Relaxed point defects in MgAl2Te2Se2 (R-3m)

Each is one defect in a periodic cell, named by the atoms that it adds and removes. Nearby atoms may have rearranged, and its site needn't be the most stable one. Unless it was free, the lattice is the bulk crystal's, which may come from another functional.

One interstitial Al atom (Al15Mg7Se14Te14, charge +2, atomic moments summing to 0.3 μB), relaxed in r2SCAN+rVV10:
50
Lattice="-10.2202 3.5404 0 -2.044 10.6211 0 -2.044 -1.1801 -13.4179" pbc="T T T"
Mg -8.269 2.295 -13.414
Mg -10.295 5.867 -13.416
Mg -12.166 9.396 -13.414
Se -4.088 0.013 -12.014
Se -10.217 3.531 -12.011
Se -12.249 7.083 -12.011
Se -10.217 10.617 -11.972
Se -6.132 3.559 -11.918
Se -8.121 7.062 -11.931
Se -4.09 7.068 -11.922
Al -6.106 5.89 -11.444
Al -10.203 3.554 -9.693
Al -12.282 7.076 -9.693
Al -10.222 10.608 -9.653
Al -6.096 10.617 -9.697
Al -6.165 3.344 -9.552
Al -8.318 7.189 -9.572
Al -3.922 7.191 -9.559
Te -6.109 5.883 -8.628
Te -8.255 2.298 -8.394
Te -4.045 2.312 -8.417
Te -10.256 5.87 -8.433
Te -12.213 9.39 -8.4
Te -8.142 9.514 -8.417
Te -4.051 9.509 -8.402
Te -6.167 3.529 -4.918
Te -2.085 3.517 -4.937
Te -10.185 3.564 -4.941
Te -8.209 7.141 -4.949
Te -10.187 10.651 -4.894
Te -6.167 10.692 -4.904
Te -4.113 7.111 -4.743
Al -1.944 5.839 -3.727
Al -10.234 5.917 -3.722
Al -6.276 5.855 -3.724
Al -4.093 9.603 -3.73
Al -8.204 2.36 -3.637
Al -4.125 2.407 -3.636
Al -8.159 9.457 -3.636
Mg -4.103 7.103 -1.577
Se -6.259 5.833 -1.388
Se -1.931 5.846 -1.39
Se -10.22 5.91 -1.406
Se -4.095 9.604 -1.392
Se -4.108 2.452 -1.316
Se -8.101 9.413 -1.315
Se -10.283 12.931 -1.317
Mg -1.974 3.502 0
Mg -10.21 3.632 -0.003
Mg -6.146 10.741 -0.002

Se in place of one Mg atom (Al14Mg6Se15Te14, charge -2), loosely relaxed in r2SCAN+rVV10:
49
Lattice="-10.2202 3.5404 0 -2.044 10.6211 0 -2.044 -1.1801 -13.4179" pbc="T T T"
Mg -3.986 2.258 -13.393
Mg -6.057 5.939 -13.379
Mg -12.26 9.422 -13.361
Mg -8.112 2.415 -13.255
Mg -8.165 9.495 -13.305
Se -4.028 -0.051 -12.053
Se -10.221 3.465 -12.072
Se -6.046 3.549 -11.991
Se -12.207 7.049 -12.018
Se -8.151 7.072 -12.041
Se -4.039 7.062 -12.027
Se -10.197 10.615 -11.937
Al -10.155 3.528 -9.806
Al -4.041 7.042 -9.762
Al -6.104 10.613 -9.791
Al -6.087 3.533 -9.699
Al -12.22 7.071 -9.728
Al -8.12 7.08 -9.746
Al -10.166 10.603 -9.649
Te -4.043 2.334 -8.49
Te -8.142 2.361 -8.462
Te -10.168 5.887 -8.526
Te -6.104 5.894 -8.48
Te -12.233 9.412 -8.461
Te -8.115 9.415 -8.464
Te -4.043 9.43 -8.53
Te -10.423 3.752 -5.084
Te -8.266 7.216 -4.854
Te -4.189 7.169 -4.898
Te -10.355 10.708 -4.852
Te -6.346 10.784 -4.897
Te -6.321 3.658 -4.848
Te -2.218 3.678 -4.848
Al -4.237 9.584 -3.798
Al -10.359 6.041 -3.66
Al -8.525 2.464 -3.592
Al -4.265 2.49 -3.598
Al -6.24 5.995 -3.62
Al -2.164 6.031 -3.58
Al -8.311 9.559 -3.563
Se -11.884 12.971 -1.624
Se -4.39 9.394 -1.518
Se -9.369 12.626 -1.538
Se -10.202 5.912 -1.405
Se -4.02 2.37 -1.306
Se -2.056 5.82 -1.29
Se -6.073 5.879 -1.327
Se -8.137 9.337 -1.279
Mg -8.173 6.949 -0.009

Se in place of one Mg atom (Al14Mg6Se15Te14, charge +1, atomic moments summing to 0.6 μB), relaxed in r2SCAN+rVV10:
49
Lattice="-10.2202 3.5404 0 -2.044 10.6211 0 -2.044 -1.1801 -13.4179" pbc="T T T"
Mg -6.151 5.814 -13.361
Mg -12.245 9.361 -13.356
Mg -8.175 9.451 -13.414
Se -4.035 0.028 -12.118
Se -10.26 3.561 -12.111
Se -12.25 7.029 -12.057
Se -8.157 7.074 -12.054
Se -10.205 10.612 -12.058
Se -6.167 3.464 -12.036
Se -4.084 6.806 -11.939
Al -10.235 3.479 -9.766
Al -12.241 7.055 -9.754
Al -10.207 10.588 -9.752
Al -6.087 10.57 -9.769
Al -6.13 3.502 -9.732
Al -8.152 7.041 -9.748
Al -4.071 6.955 -9.657
Te -8.195 2.32 -8.529
Te -4.072 2.308 -8.546
Te -10.208 5.837 -8.548
Te -6.159 5.833 -8.46
Te -12.207 9.377 -8.466
Te -8.15 9.414 -8.547
Te -4.079 9.374 -8.533
Te -2.099 3.603 -4.957
Te -8.148 7.145 -4.965
Te -10.227 3.604 -4.892
Te -6.158 3.565 -4.876
Te -4.099 7.142 -4.874
Te -10.234 10.671 -4.879
Te -6.113 10.66 -4.893
Al -10.235 6.023 -3.767
Al -8.221 2.408 -3.656
Al -4.1 2.392 -3.67
Al -6.156 5.938 -3.674
Al -2.066 5.925 -3.668
Al -8.177 9.476 -3.692
Al -4.072 9.501 -3.659
Se -10.223 6.174 -1.485
Se -4.102 2.368 -1.364
Se -6.15 5.906 -1.369
Se -2.057 5.951 -1.366
Se -8.14 9.516 -1.387
Se -4.048 9.418 -1.313
Se -10.272 12.951 -1.307
Mg -2.061 3.619 -0.067
Mg -8.156 7.165 -0.062
Se 0 -0.001 -0.004
Mg -6.133 3.528 -0.01

Se in place of one Mg atom (Al14Mg6Se15Te14, charge -1, atomic moments summing to 0.6 μB), loosely relaxed in r2SCAN+rVV10:
49
Lattice="-10.2202 3.5404 0 -2.044 10.6211 0 -2.044 -1.1801 -13.4179" pbc="T T T"
Mg -4.061 2.304 -13.351
Mg -10.165 5.785 -13.394
Mg -6.063 5.931 -13.381
Mg -8.11 9.491 -13.318
Mg -8.078 2.374 -13.208
Mg -12.215 9.32 -13.217
Se -3.998 -0.042 -12.075
Se -10.183 3.465 -12.078
Se -4.017 7.035 -12.062
Se -8.132 7.079 -12.054
Se -6.048 3.56 -11.989
Se -12.201 6.97 -12.019
Se -10.152 10.578 -11.921
Al -10.144 3.505 -9.807
Al -4.028 7.029 -9.793
Al -8.111 7.062 -9.753
Al -6.093 10.597 -9.807
Al -6.081 3.516 -9.69
Al -12.208 7.041 -9.716
Al -10.142 10.576 -9.63
Te -4.038 9.403 -8.56
Te -8.135 2.338 -8.467
Te -4.038 2.313 -8.5
Te -10.152 5.862 -8.531
Te -6.086 5.884 -8.499
Te -12.229 9.393 -8.481
Te -8.088 9.392 -8.468
Te -10.463 3.676 -5.087
Te -2.269 3.657 -4.902
Te -4.249 7.138 -4.919
Te -8.316 7.202 -4.889
Te -6.379 10.76 -4.897
Te -6.375 3.639 -4.829
Te -10.421 10.736 -4.818
Al -10.412 6.001 -3.757
Al -4.298 9.541 -3.799
Al -8.515 2.502 -3.562
Al -4.294 2.471 -3.613
Al -6.292 5.995 -3.627
Al -2.226 5.977 -3.616
Al -8.362 9.536 -3.593
Se -10.246 5.985 -1.469
Se -4.24 9.416 -1.498
Se -11.669 13.626 -1.457
Se -9.482 12.542 -1.437
Se -4.048 2.384 -1.32
Se -6.091 5.864 -1.338
Se -2.031 5.903 -1.326
Se -8.103 9.384 -1.306

Se in place of one Al atom (Al13Mg7Se15Te14, charge +1), loosely relaxed in r2SCAN+rVV10:
49
Lattice="-10.2202 3.5404 0 -2.044 10.6211 0 -2.044 -1.1801 -13.4179" pbc="T T T"
Mg -12.148 2.418 -13.321
Mg -6.136 5.761 -13.314
Mg -8.282 9.501 -13.314
Se -4.077 -0.03 -12.08
Se -12.264 7.084 -12.076
Se -8.158 7.088 -12.074
Se -4.106 7.084 -12.078
Se -6.124 3.455 -12.025
Se -10.157 3.587 -12.037
Se -10.288 10.65 -12.028
Al -12.246 7.076 -9.772
Al -8.16 7.075 -9.761
Al -4.076 7.075 -9.767
Al -6.114 10.601 -9.768
Al -10.195 3.543 -9.734
Al -6.124 3.515 -9.721
Al -10.218 10.624 -9.725
Te -8.179 2.35 -8.479
Te -4.062 2.335 -8.533
Te -10.212 5.905 -8.523
Te -6.124 5.891 -8.53
Te -12.27 9.425 -8.521
Te -8.167 9.43 -8.53
Te -4.074 9.427 -8.534
Te -10.107 3.636 -4.997
Te -4.117 6.961 -4.988
Te -6.251 10.727 -5.021
Te -6.138 3.512 -4.932
Te -2.037 3.539 -4.916
Te -8.157 7.116 -4.912
Te -10.257 10.623 -4.915
Al -8.172 2.355 -3.675
Al -4.084 2.379 -3.663
Al -10.202 5.939 -3.671
Al -6.163 5.867 -3.671
Al -2.056 5.877 -3.671
Al -8.201 9.474 -3.679
Se -4.105 9.438 -3.57
Se -4.082 2.341 -1.365
Se -10.224 5.883 -1.374
Se -6.129 5.9 -1.372
Se -2.064 5.91 -1.373
Se -8.158 9.459 -1.379
Se -10.241 12.976 -1.375
Se -4.082 9.418 -1.262
Mg -6.136 3.534 -0.014
Mg -2.031 3.533 -0.012
Mg -8.179 7.097 -0.022
Mg -10.231 10.613 -0.018

Te in place of one Mg atom (Al14Mg6Se14Te15, charge +1, atomic moments summing to 0.6 μB), relaxed in r2SCAN+rVV10:
49
Lattice="-10.2202 3.5404 0 -2.044 10.6211 0 -2.044 -1.1801 -13.4179" pbc="T T T"
Mg -6.189 5.791 -13.361
Mg -12.242 9.315 -13.357
Mg -8.208 9.474 -13.408
Se -4.134 0.101 -12.074
Se -10.143 3.622 -12.075
Se -6.172 3.461 -12.026
Se -12.228 6.997 -12.046
Se -8.141 7.106 -12.041
Se -10.239 10.606 -12.046
Se -4.095 6.698 -11.924
Al -10.209 3.5 -9.739
Al -6.13 3.507 -9.72
Al -4.076 6.946 -9.653
Al -8.159 7.047 -9.735
Al -12.237 7.059 -9.744
Al -10.211 10.589 -9.741
Al -6.111 10.593 -9.737
Te -4.079 9.382 -8.561
Te -8.186 2.316 -8.508
Te -4.069 2.329 -8.521
Te -10.209 5.849 -8.516
Te -6.166 5.84 -8.451
Te -12.212 9.382 -8.456
Te -8.161 9.415 -8.525
Te -2.096 3.599 -4.967
Te -8.144 7.14 -4.973
Te -10.227 3.597 -4.866
Te -6.147 3.565 -4.897
Te -4.097 7.13 -4.906
Te -10.236 10.649 -4.906
Te -6.12 10.664 -4.917
Al -10.232 6.032 -3.771
Al -8.197 2.385 -3.687
Al -4.096 2.39 -3.681
Al -6.149 5.933 -3.688
Al -2.068 5.922 -3.679
Al -8.176 9.473 -3.704
Al -4.098 9.48 -3.684
Se -10.212 6.281 -1.5
Se -4.067 2.373 -1.376
Se -6.165 5.873 -1.383
Se -2.079 5.982 -1.376
Se -8.135 9.518 -1.398
Se -4.164 9.358 -1.348
Se -10.173 12.878 -1.35
Mg -2.064 3.664 -0.065
Mg -8.117 7.187 -0.062
Te -10.219 3.539 -0.002
Mg -6.099 3.506 -0.014

Mg in place of one Se atom (Al14Mg8Se13Te14, charge +2), relaxed in r2SCAN+rVV10:
49
Lattice="-10.2202 3.5404 0 -2.044 10.6211 0 -2.044 -1.1801 -13.4179" pbc="T T T"
Mg -10.156 5.972 -13.41
Mg -6.149 5.668 -13.265
Mg -11.878 2.358 -13.06
Mg -8.571 9.481 -13.082
Se -4.072 -0.112 -12.23
Se -4.151 7.04 -12.116
Se -12.225 7.081 -12.101
Se -8.097 7.107 -12.093
Se -6.123 3.374 -12.025
Se -10.056 3.709 -11.95
Se -10.455 10.748 -11.972
Al -6.114 10.558 -9.855
Al -4.089 7.036 -9.788
Al -12.238 7.07 -9.788
Al -8.154 7.056 -9.76
Al -6.129 3.484 -9.709
Al -10.263 10.631 -9.665
Al -10.171 3.561 -9.637
Te -4.049 2.275 -8.607
Te -8.155 9.433 -8.585
Te -4.099 9.404 -8.59
Te -10.213 5.941 -8.497
Te -6.124 5.864 -8.539
Te -12.31 9.4 -8.507
Te -8.16 2.345 -8.42
Te -10.23 3.53 -4.994
Te -6.127 10.605 -5.01
Te -6.166 3.582 -4.93
Te -2.057 3.552 -4.936
Te -8.138 7.118 -4.928
Te -4.09 7.157 -4.864
Te -10.228 10.636 -4.895
Al -4.144 2.328 -3.819
Al -10.186 5.889 -3.821
Al -8.224 2.397 -3.709
Al -6.118 5.922 -3.686
Al -2.066 5.906 -3.707
Al -8.153 9.488 -3.72
Al -4.102 9.473 -3.519
Mg -2.028 0.677 -1.575
Se -4.064 2.257 -1.455
Se -10.233 5.815 -1.456
Se -6.127 5.912 -1.366
Se -2.1 5.918 -1.391
Se -8.157 9.446 -1.393
Se -10.231 12.979 -1.378
Mg -10.267 10.59 -0.083
Mg -6.17 3.577 -0.004
Mg -2.001 3.625 -0.001

Mg in place of one Se atom (Al14Mg8Se13Te14, charge +4), relaxed in r2SCAN+rVV10:
49
Lattice="-10.2202 3.5404 0 -2.044 10.6211 0 -2.044 -1.1801 -13.4179" pbc="T T T"
Mg -11.899 2.537 -13.301
Mg -6.18 5.499 -13.304
Mg -8.484 9.672 -13.33
Se -12.254 7.085 -12.161
Se -4.03 -0.018 -12.104
Se -8.165 7.1 -12.123
Se -4.088 7.067 -12.078
Se -6.081 3.284 -12.045
Se -10.024 3.704 -12.028
Se -10.433 10.7 -12.045
Mg -6.121 8.252 -11.303
Al -12.242 7.088 -9.853
Al -4.06 0.157 -9.723
Al -10.136 3.539 -9.726
Al -6.136 3.511 -9.748
Al -8.299 7.009 -9.74
Al -3.94 6.976 -9.703
Al -10.201 10.654 -9.749
Te -6.148 5.91 -8.61
Te -8.135 9.428 -8.613
Te -4.071 9.42 -8.608
Te -8.143 2.345 -8.465
Te -4.049 2.436 -8.506
Te -10.278 5.891 -8.501
Te -12.177 9.378 -8.492
Te -10.094 3.609 -5.065
Te -4.131 6.918 -5.089
Te -6.299 10.737 -5.115
Te -2.068 3.553 -4.972
Te -8.198 7.086 -4.993
Te -10.236 10.624 -4.975
Te -6.154 3.556 -4.937
Al -4.129 9.445 -4.772
Al -10.259 5.933 -3.767
Al -2.047 5.913 -3.759
Al -8.206 9.417 -3.777
Al -8.173 2.326 -3.716
Al -4.1 2.403 -3.727
Al -6.207 5.901 -3.721
Se -10.303 5.821 -1.455
Se -8.044 9.415 -1.469
Se -4.046 2.356 -1.416
Se -6.155 5.923 -1.412
Se -2.085 6.041 -1.448
Se -10.258 12.945 -1.405
Mg -2.006 3.674 -0.227
Mg -8.292 7.056 -0.22
Mg -10.122 10.531 -0.211
Mg -6.138 3.533 -0.102

Mg in place of one Se atom (Al14Mg8Se13Te14, charge +3, atomic moments summing to 0.4 μB), relaxed in r2SCAN+rVV10:
49
Lattice="-10.2202 3.5404 0 -2.044 10.6211 0 -2.044 -1.1801 -13.4179" pbc="T T T"
Mg -8.241 2.399 -13.382
Mg -4.025 2.459 -13.401
Mg -10.13 5.974 -13.365
Mg -6.149 5.614 -13.205
Mg -11.882 2.313 -12.978
Mg -8.558 9.476 -13.012
Se -4.063 -0.133 -12.278
Se -4.147 6.993 -12.093
Se -12.208 7.068 -12.092
Se -8.077 7.092 -12.073
Se -6.126 3.319 -12.01
Se -10.46 10.745 -11.959
Se -10.069 3.711 -11.933
Al -6.113 10.542 -9.88
Al -4.086 7.009 -9.762
Al -12.23 7.059 -9.773
Al -6.131 3.465 -9.692
Al -8.149 7.038 -9.739
Al -10.167 3.553 -9.617
Al -10.266 10.622 -9.65
Te -4.043 2.251 -8.619
Te -8.146 9.426 -8.595
Te -4.107 9.392 -8.601
Te -6.125 5.842 -8.523
Te -10.208 5.931 -8.478
Te -12.301 9.385 -8.492
Te -8.161 2.333 -8.403
Te -10.181 3.583 -4.99
Te -2.065 3.583 -4.971
Te -8.134 7.156 -4.952
Te -6.202 10.677 -5.032
Te -6.193 3.608 -4.942
Te -4.104 7.086 -4.912
Te -10.234 10.653 -4.893
Al -4.124 9.497 -3.936
Al -4.153 2.415 -3.819
Al -10.19 5.975 -3.828
Al -8.195 2.384 -3.669
Al -6.16 5.931 -3.663
Al -2.052 5.913 -3.688
Al -8.188 9.485 -3.686
Mg -2.027 0.785 -1.673
Se -4.067 2.261 -1.472
Se -10.221 5.816 -1.481
Se -6.124 5.905 -1.351
Se -2.097 5.926 -1.382
Se -8.113 9.441 -1.372
Se -10.252 12.974 -1.351
Mg -10.251 10.573 -0.057

Mg in place of one Te atom (Al14Mg8Se14Te13, charge +2), relaxed in r2SCAN+rVV10:
49
Lattice="-10.2202 3.5404 0 -2.044 10.6211 0 -2.044 -1.1801 -13.4179" pbc="T T T"
Mg -6.124 5.895 -13.392
Mg -8.172 9.405 -13.414
Se -4.052 -0.039 -12.054
Se -10.263 3.505 -12.065
Se -12.275 7.111 -12.079
Se -10.195 10.618 -12.074
Se -6.118 3.517 -12.04
Se -8.192 7.03 -12.044
Se -4.106 7.142 -12.043
Al -9.664 3.942 -9.955
Al -5.969 3.372 -9.755
Al -8.156 7.095 -9.755
Al -12.297 7.19 -9.784
Al -4.231 7.43 -9.758
Al -5.915 10.36 -9.772
Al -10.308 10.699 -9.794
Te -6.087 5.864 -8.561
Te -12.364 9.623 -8.551
Te -3.932 2.176 -8.53
Te -8.13 2.4 -8.484
Te -10.241 6.008 -8.477
Te -8.141 9.462 -8.545
Mg -5.492 8.611 -7.234
Te -2.028 3.563 -4.954
Te -10.22 3.533 -4.929
Te -6.124 3.556 -4.923
Te -8.171 7.069 -4.898
Te -4.121 7.12 -4.914
Te -10.192 10.636 -4.935
Te -6.097 10.586 -4.911
Al -8.168 2.363 -3.674
Al -4.07 2.435 -3.695
Al -10.249 5.885 -3.685
Al -1.986 5.899 -3.698
Al -8.196 9.416 -3.664
Al -6.162 5.883 -3.64
Al -4.051 9.453 -3.644
Se -4.063 2.312 -1.4
Se -10.229 5.879 -1.385
Se -2.068 5.911 -1.4
Se -8.185 9.445 -1.373
Se -4.145 9.392 -1.369
Se -10.238 12.987 -1.374
Se -6.127 5.89 -1.344
Mg -6.118 3.514 -0.055
Mg -2.135 10.57 -0.118
Mg -2.036 3.539 -0.026
Mg -8.201 7.075 -0.041
Mg -10.229 10.634 -0.014

Mg in place of one Te atom (Al14Mg8Se14Te13, charge -2), relaxed in r2SCAN+rVV10:
49
Lattice="-10.2202 3.5404 0 -2.044 10.6211 0 -2.044 -1.1801 -13.4179" pbc="T T T"
Mg -8.205 2.346 -13.391
Mg -4.083 2.327 -13.361
Mg -12.23 2.357 -13.402
Mg -10.253 5.888 -13.383
Mg -12.294 9.445 -13.371
Mg -6.144 5.887 -13.32
Mg -8.163 9.434 -13.328
Se -10.212 3.544 -12.129
Se -10.223 10.607 -12.065
Se -4.042 -0.005 -12.047
Se -6.157 3.511 -12.048
Se -12.281 7.078 -12.049
Se -8.197 7.075 -12.042
Se -4.083 7.076 -12.046
Al -10.981 3.071 -9.913
Al -3.471 0.135 -9.729
Al -6.248 3.594 -9.713
Al -12.204 7.063 -9.711
Al -8.141 7.085 -9.696
Al -3.657 7.543 -9.741
Al -10.093 10.636 -9.728
Te -7.93 9.535 -8.655
Te -8.329 2.357 -8.602
Te -10.202 5.769 -8.618
Te -6.003 5.991 -8.615
Te -4.131 2.454 -8.545
Te -12.126 9.411 -8.535
Mg -4.621 9.08 -7.544
Te -10.286 3.521 -4.955
Te -6.17 3.548 -4.954
Te -8.208 7.073 -4.957
Te -2.099 3.553 -4.946
Te -4.133 7.083 -4.907
Te -10.254 10.59 -4.939
Te -6.171 10.621 -4.898
Al -8.214 2.338 -3.722
Al -4.136 2.385 -3.663
Al -10.272 5.905 -3.724
Al -6.194 5.883 -3.666
Al -2.074 5.884 -3.656
Al -8.236 9.407 -3.661
Al -4.131 9.436 -3.634
Se -4.102 2.356 -1.37
Se -10.249 5.899 -1.438
Se -6.158 5.895 -1.378
Se -2.068 5.885 -1.363
Se -8.191 9.43 -1.37
Se -4.105 9.425 -1.351
Se -10.226 12.947 -1.436

Mg in place of one Te atom (Al14Mg8Se14Te13, charge -4), loosely relaxed in r2SCAN+rVV10:
49
Lattice="-10.2202 3.5404 0 -2.044 10.6211 0 -2.044 -1.1801 -13.4179" pbc="T T T"
Mg -4.105 2.317 -13.333
Mg -8.238 2.353 -13.322
Mg -10.261 5.859 -13.316
Mg -6.142 5.896 -13.335
Mg -12.316 9.45 -13.329
Mg -8.176 9.435 -13.341
Mg -4.109 9.426 -13.348
Se -4.105 -0.02 -12.082
Se -10.256 3.524 -12.059
Se -6.149 3.519 -12.058
Se -8.2 7.07 -12.056
Se -4.12 7.076 -12.077
Se -10.247 10.606 -12.054
Se -12.283 7.074 -12.041
Al -10.839 3.126 -9.7
Al -6.105 3.52 -9.694
Al -12.215 7.046 -9.672
Al -8.173 7.075 -9.687
Al -4.046 7.793 -9.719
Al -5.491 10.259 -9.736
Al -10.222 10.606 -9.685
Te -4.062 2.264 -8.622
Te -8.208 2.375 -8.616
Te -10.181 5.767 -8.626
Te -6.075 5.922 -8.634
Te -12.338 9.447 -8.624
Te -8.095 9.481 -8.65
Mg -4.068 9.412 -7.526
Te -10.235 3.563 -4.988
Te -6.151 3.559 -4.976
Te -4.113 7.105 -5.014
Te -6.166 10.643 -4.98
Te -2.056 3.559 -4.943
Te -8.171 7.101 -4.924
Te -10.242 10.632 -4.933
Al -8.195 2.39 -3.705
Al -4.119 2.378 -3.693
Al -10.22 5.913 -3.691
Al -6.121 5.894 -3.661
Al -2.089 5.908 -3.687
Al -4.118 9.45 -3.723
Al -8.203 9.458 -3.66
Se -4.127 2.361 -1.4
Se -10.259 5.902 -1.406
Se -6.179 5.882 -1.367
Se -2.076 5.879 -1.395
Se -8.211 9.428 -1.368
Se -4.132 9.415 -1.437
Se -10.242 12.959 -1.421

Mg in place of one Te atom (Al14Mg8Se14Te13, charge +1, atomic moments summing to 0.3 μB), relaxed in r2SCAN+rVV10:
49
Lattice="-10.2202 3.5404 0 -2.044 10.6211 0 -2.044 -1.1801 -13.4179" pbc="T T T"
Mg -6.107 5.901 -13.394
Mg -12.274 9.475 -13.411
Se -4.063 -0.022 -12.11
Se -6.118 3.504 -12.054
Se -8.184 7.047 -12.065
Se -12.259 7.126 -12.06
Se -4.108 7.127 -12.075
Se -10.203 10.635 -12.093
Se -10.268 3.524 -12.039
Al -9.666 3.945 -9.924
Al -5.728 10.149 -9.85
Al -5.932 3.334 -9.769
Al -8.141 7.096 -9.771
Al -12.328 7.229 -9.76
Al -4.319 7.671 -9.807
Al -10.305 10.679 -9.805
Te -3.889 2.078 -8.595
Te -6.046 5.862 -8.64
Te -8.108 9.481 -8.624
Te -12.422 9.706 -8.601
Te -8.111 2.392 -8.5
Te -10.234 6.043 -8.486
Mg -6.068 8.244 -6.89
Te -10.202 3.531 -4.953
Te -6.109 3.569 -4.928
Te -2.006 3.57 -4.949
Te -8.112 7.102 -4.852
Te -4.055 7.067 -4.888
Te -10.181 10.642 -4.917
Te -6.094 10.646 -4.922
Al -8.152 2.378 -3.68
Al -4.054 2.438 -3.675
Al -10.251 5.865 -3.692
Al -1.966 5.889 -3.657
Al -4.059 9.443 -3.697
Al -6.088 5.874 -3.614
Al -8.155 9.485 -3.647
Se -4.069 2.368 -1.384
Se -10.212 5.883 -1.396
Se -2.032 5.901 -1.366
Se -4.164 9.388 -1.42
Se -8.185 9.46 -1.36
Se -10.241 13.009 -1.382
Se -6.126 5.897 -1.322
Mg -2.173 10.549 -0.127
Mg -6.13 3.526 -0.038
Mg -2.02 3.542 -0.004
Mg -8.199 7.091 -0.019
Mg -6.116 10.619 -0.011

Mg in place of one Te atom (Al14Mg8Se14Te13, charge -1, atomic moments summing to 0.3 μB), loosely relaxed in r2SCAN+rVV10:
49
Lattice="-10.2202 3.5404 0 -2.044 10.6211 0 -2.044 -1.1801 -13.4179" pbc="T T T"
Mg -8.177 2.339 -13.384
Mg -4.068 2.316 -13.363
Mg -12.264 2.371 -13.415
Mg -10.234 5.885 -13.403
Mg -6.134 5.892 -13.382
Mg -12.279 9.426 -13.369
Mg -8.163 9.407 -13.348
Se -4.029 -0.054 -12.056
Se -6.127 3.493 -12.063
Se -10.212 3.559 -12.073
Se -4.119 7.077 -12.059
Se -8.183 7.044 -12.048
Se -12.273 7.085 -12.024
Se -10.209 10.586 -12.049
Al -10.71 3.719 -9.786
Al -4.431 7.319 -9.75
Al -5.277 10.337 -9.832
Al -6.194 3.344 -9.747
Al -8.179 7.117 -9.725
Al -12.368 7.152 -9.697
Al -10.181 10.587 -9.722
Te -4.053 2.122 -8.597
Te -8.412 2.36 -8.608
Te -6.214 5.726 -8.553
Te -7.996 9.485 -8.608
Te -12.386 9.585 -8.595
Te -10.259 6.018 -8.511
Mg -3.682 9.08 -7.706
Te -8.21 7.117 -4.952
Te -10.257 3.579 -4.901
Te -6.168 3.555 -4.921
Te -2.095 3.58 -4.94
Te -4.132 7.117 -4.924
Te -10.256 10.653 -4.922
Te -6.175 10.654 -4.949
Al -8.213 2.381 -3.657
Al -4.123 2.381 -3.663
Al -6.205 5.912 -3.672
Al -2.075 5.922 -3.667
Al -10.264 5.967 -3.688
Al -8.219 9.46 -3.67
Al -4.158 9.482 -3.668
Se -4.089 2.327 -1.37
Se -10.231 5.923 -1.401
Se -6.147 5.879 -1.38
Se -2.06 5.886 -1.37
Se -8.189 9.435 -1.375
Se -4.114 9.422 -1.39
Se -10.232 12.967 -1.362

Mg in place of one Te atom (Al14Mg8Se14Te13, charge -3, atomic moments summing to 0.4 μB), loosely relaxed in r2SCAN+rVV10:
49
Lattice="-10.2202 3.5404 0 -2.044 10.6211 0 -2.044 -1.1801 -13.4179" pbc="T T T"
Mg -4.09 2.335 -13.359
Mg -8.166 9.427 -13.361
Mg -4.095 9.437 -13.375
Mg -8.208 2.347 -13.341
Mg -10.247 5.872 -13.341
Mg -6.132 5.903 -13.348
Mg -12.292 9.449 -13.332
Se -4.09 -0.016 -12.096
Se -10.232 3.542 -12.067
Se -6.132 3.515 -12.065
Se -8.188 7.063 -12.054
Se -4.11 7.09 -12.065
Se -10.222 10.6 -12.053
Se -12.278 7.086 -12.039
Al -5.464 10.193 -9.813
Al -10.832 3.36 -9.728
Al -6.124 3.447 -9.718
Al -12.287 7.112 -9.684
Al -8.179 7.057 -9.702
Al -4.274 7.697 -9.724
Al -10.216 10.6 -9.697
Te -4.047 2.177 -8.634
Te -8.284 2.381 -8.64
Te -6.116 5.844 -8.603
Te -10.235 5.874 -8.581
Te -12.387 9.538 -8.631
Te -8.067 9.453 -8.64
Mg -3.957 9.369 -7.5
Te -6.15 3.55 -4.957
Te -4.109 7.085 -4.976
Te -6.155 10.631 -4.964
Te -10.233 3.559 -4.949
Te -2.06 3.56 -4.941
Te -8.172 7.094 -4.928
Te -10.237 10.628 -4.926
Al -8.189 2.374 -3.685
Al -4.113 2.371 -3.689
Al -10.228 5.926 -3.687
Al -6.138 5.889 -3.657
Al -2.074 5.903 -3.673
Al -8.199 9.445 -3.661
Al -4.12 9.438 -3.703
Se -4.112 2.356 -1.396
Se -10.244 5.914 -1.402
Se -6.16 5.881 -1.366
Se -2.061 5.891 -1.38
Se -8.196 9.428 -1.367
Se -4.117 9.418 -1.419
Se -10.23 12.962 -1.398

Al in place of one Se atom (Al15Mg7Se13Te14, charge +1), relaxed in r2SCAN+rVV10:
49
Lattice="-10.2202 3.5404 0 -2.044 10.6211 0 -2.044 -1.1801 -13.4179" pbc="T T T"
Mg -8.273 2.307 -13.393
Mg -4.073 2.342 -13.39
Mg -10.178 5.874 -13.389
Mg -6.122 5.683 -13.236
Mg -4.09 9.328 -13.06
Mg -8.187 9.359 -13.071
Se -12.234 7.04 -12.116
Se -10.264 10.596 -12.068
Se -6.153 3.359 -12.029
Se -10.235 3.541 -12.013
Se -4.099 6.946 -12.036
Se -8.114 6.984 -12.024
Se -4.082 0.013 -11.901
Al -12.245 7.099 -9.798
Al -10.224 10.627 -9.754
Al -6.114 3.522 -9.718
Al -10.208 3.552 -9.696
Al -8.147 7.087 -9.708
Al -4.096 7.071 -9.721
Al -4.083 0.071 -9.59
Te -8.161 2.339 -8.513
Te -10.23 5.928 -8.528
Te -6.134 5.889 -8.494
Te -12.257 9.44 -8.527
Te -8.213 9.439 -8.5
Te -4.069 9.421 -8.484
Te -4.048 2.453 -8.45
Te -10.061 3.646 -5.203
Te -6.3 10.725 -5.213
Te -2.062 3.646 -4.96
Te -6.122 3.66 -4.861
Te -8.145 7.158 -4.902
Te -10.234 10.676 -4.873
Te -4.102 7.297 -4.79
Al -4.094 9.886 -3.946
Al -4.07 2.341 -3.825
Al -10.246 5.908 -3.844
Al -8.204 2.445 -3.703
Al -2.089 5.996 -3.669
Al -8.153 9.509 -3.701
Al -6.12 6.011 -3.638
Al -4.072 10.906 -1.632
Se -3.935 2.108 -1.496
Se -10.402 5.678 -1.514
Se -2.08 5.878 -1.357
Se -8.067 9.403 -1.383
Se -10.321 12.973 -1.378
Se -6.118 5.858 -1.32
Mg -10.192 10.564 -0.111
